Relaxed surfaces of NiCu2Be3 (P-3m1)

Miller indices refer to the conventional cell with roughly a = 3.7 Å, c = 4.6 Å. A slab's termination, or an adsorbate's site, needn't be the most stable one. Unless it was free, the lattice is the bulk crystal's, which may come from another functional.

A (10-12) slab (18 Be, 12 Cu and 6 Ni atoms), relaxed in r2SCAN:
36
Lattice="3.7411 0 0 0 7.9391 0 0 0 23.5439" pbc="T T F"
Cu 1.871 2.667 7.109
Be 0 4.026 7.123
Be 0 6.521 7.085
Cu 1.871 7.921 7.095
Be 0 1.367 7.16
Ni 1.871 5.301 7.204
Be 1.871 1.346 8.927
Be 1.871 3.949 8.921
Be 1.871 6.62 8.946
Cu 0 0.001 8.983
Ni 0 2.663 8.982
Cu 0 5.279 9.014
Ni 1.871 0.009 10.786
Be 0 1.323 10.826
Cu 1.871 2.645 10.791
Cu 1.871 5.296 10.835
Be 0 3.969 10.89
Be 0 6.634 10.899
Be 1.871 6.612 12.645
Cu 0 0.012 12.709
Be 1.871 1.338 12.654
Be 1.871 3.985 12.717
Cu 0 2.662 12.753
Ni 0 5.298 12.758
Cu 1.871 0.028 14.53
Be 0 1.358 14.623
Ni 1.871 2.645 14.562
Be 0 3.962 14.617
Cu 1.871 5.307 14.56
Be 0 6.627 14.598
Ni 0 0.007 16.34
Be 1.871 1.281 16.421
Cu 0 2.641 16.435
Be 1.871 3.94 16.384
Cu 0 5.325 16.448
Be 1.871 6.725 16.458

A (11-20) slab (18 Be, 12 Cu and 6 Ni atoms), relaxed in r2SCAN:
36
Lattice="4.5873 0 0 0 6.4797 0 0 0 23.4927" pbc="T T F"
Be 2.294 0 7.042
Be 0.774 2.111 7.131
Cu 3.077 2.158 7.092
Cu 1.51 4.322 7.092
Be 3.813 4.369 7.131
Ni 0 0 7.16
Be 3.878 1.079 8.914
Ni 0 3.24 8.934
Be 2.294 3.24 8.896
Be 0.71 5.4 8.914
Cu 1.548 1.063 8.99
Cu 3.04 5.417 8.99
Ni 0 0 10.805
Be 0.742 2.161 10.834
Cu 3.078 2.157 10.769
Cu 1.509 4.322 10.769
Be 3.845 4.318 10.834
Be 2.294 0 10.878
Be 2.294 3.24 12.615
Cu 1.509 1.082 12.724
Be 3.845 1.079 12.659
Ni 0 3.24 12.688
Be 0.742 5.401 12.659
Cu 3.078 5.397 12.724
Cu 3.04 2.177 14.502
Cu 1.548 4.303 14.502
Ni 0 0 14.558
Be 2.294 0 14.597
Be 0.71 2.16 14.578
Be 3.878 4.319 14.578
Ni 0 3.24 16.333
Cu 1.51 1.082 16.4
Be 3.813 1.129 16.361
Be 0.774 5.35 16.361
Cu 3.077 5.398 16.4
Be 2.294 3.24 16.451

A (10-10) slab (15 Be, 10 Cu and 5 Ni atoms), relaxed in r2SCAN:
30
Lattice="3.7411 0 0 0 4.5873 0 0 0 29.2593" pbc="T T F"
Cu 0 3.146 7.222
Be 0 0.791 7.257
Be 1.871 2.195 7.986
Ni 1.871 4.55 8.124
Cu 0 1.581 9.277
Be 0 3.925 9.294
Be 1.871 0.702 10.28
Cu 1.871 3.041 10.273
Ni 0 0.023 11.4
Be 0 2.33 11.423
Cu 1.871 1.511 12.461
Be 1.871 3.837 12.454
Be 0 0.751 13.556
Cu 0 3.081 13.556
Ni 1.871 0 14.63
Be 1.871 2.294 14.63
Cu 0 1.506 15.703
Be 0 3.836 15.704
Be 1.871 0.75 16.806
Cu 1.871 3.076 16.799
Be 0 2.257 17.836
Ni 0 4.565 17.86
Cu 1.871 1.546 18.987
Be 1.871 3.885 18.979
Be 0 0.663 19.965
Cu 0 3.007 19.982
Ni 1.871 0.037 21.135
Be 1.871 2.392 21.273
Cu 0 1.442 22.037
Be 0 3.796 22.003

A (0001) slab (9 Be, 6 Cu and 3 Ni atoms), relaxed in r2SCAN with the first 6 atoms held:
18
Lattice="3.7411 0 0 -1.8705 3.2399 0 0 0 27.1251" pbc="T T F"
Cu 1.871 1.08 11.657
Be 0 2.16 12.437
Ni 0 0 13.174
Be 1.871 1.08 13.912
Cu 0 2.16 14.691
Be 0 0 15.468
Cu 1.871 1.08 7.192
Be 0 2.16 7.884
Ni 0 0 8.544
Be 1.871 1.08 9.352
Cu 0 2.16 10.115
Be 0 0 10.855
Cu 1.871 1.08 16.306
Be 0 2.16 16.992
Ni 0 0 17.72
Be 1.871 1.08 18.697
Cu 0 2.16 19.204
Be 0 0 19.829

A (10-13) slab (48 Be, 32 Cu and 16 Ni atoms), relaxed in r2SCAN:
96
Lattice="3.7411 0 0 0 21.4954 0 0 0 25.2025" pbc="T T F"
Be 0 1.094 7.314
Cu 1.871 2.425 7.414
Cu 0 13.156 7.446
Be 0 3.693 7.552
Be 1.871 14.469 7.62
Ni 1.871 4.904 7.906
Ni 0 15.665 7.936
Be 0 6.102 7.956
Be 1.871 16.866 7.968
Cu 1.871 7.457 8.232
Cu 0 18.213 8.263
Be 0 8.786 8.506
Be 1.871 19.567 8.461
Cu 1.871 10.073 8.649
Be 1.871 0.585 8.744
Cu 0 20.79 8.697
Be 0 11.383 8.915
Ni 1.871 12.668 9.067
Ni 0 1.951 9.19
Be 1.871 3.277 9.409
Be 0 13.999 9.419
Cu 0 4.538 9.656
Cu 1.871 15.304 9.676
Be 1.871 5.859 9.857
Be 0 16.618 9.902
Cu 0 7.159 10.09
Cu 1.871 17.925 10.074
Be 1.871 8.506 10.264
Be 0 19.243 10.343
Ni 0 9.786 10.513
Ni 1.871 20.54 10.504
Be 0 0.304 10.743
Be 1.871 11.072 10.669
Cu 1.871 1.598 10.917
Cu 0 12.347 10.969
Be 1.871 13.633 11.176
Be 0 2.917 11.276
Cu 1.871 4.228 11.484
Cu 0 14.973 11.491
Be 0 5.535 11.734
Be 1.871 16.303 11.715
Ni 1.871 6.866 11.867
Ni 0 17.621 11.914
Be 0 8.166 12.122
Be 1.871 18.916 12.102
Cu 1.871 9.467 12.321
Cu 0 20.212 12.377
Be 1.871 0.021 12.584
Be 0 10.741 12.619
Cu 1.871 12.045 12.825
Cu 0 1.295 12.881
Be 1.871 2.595 13.081
Be 0 13.341 13.1
Ni 0 3.896 13.335
Ni 1.871 14.636 13.289
Be 1.871 5.227 13.468
Be 0 15.953 13.488
Cu 0 6.533 13.719
Cu 1.871 17.284 13.712
Be 1.871 7.845 13.927
Be 0 18.624 14.027
Cu 1.871 19.91 14.233
Cu 0 9.164 14.285
Be 1.871 10.457 14.46
Be 0 21.185 14.534
Ni 1.871 0.975 14.69
Ni 0 11.717 14.699
Be 0 2.256 14.939
Be 1.871 13.014 14.86
Cu 1.871 3.603 15.113
Cu 0 14.332 15.129
Be 0 4.902 15.346
Be 1.871 15.639 15.3
Cu 1.871 6.223 15.546
Cu 0 16.952 15.526
Be 0 7.485 15.793
Be 1.871 18.258 15.784
Ni 1.871 8.81 16.013
Ni 0 19.589 16.135
Be 1.871 20.874 16.288
Be 0 10.176 16.458
Cu 1.871 11.467 16.506
Cu 0 0.689 16.553
Be 1.871 1.975 16.697
Be 0 12.69 16.742
Cu 1.871 14.044 16.939
Cu 0 3.304 16.971
Be 1.871 4.66 17.246
Be 0 15.391 17.235
Ni 0 5.858 17.297
Ni 1.871 16.592 17.266
Be 0 17.788 17.582
Be 1.871 7.069 17.651
Cu 0 8.336 17.789
Cu 1.871 19.101 17.757
Be 1.871 9.668 17.888
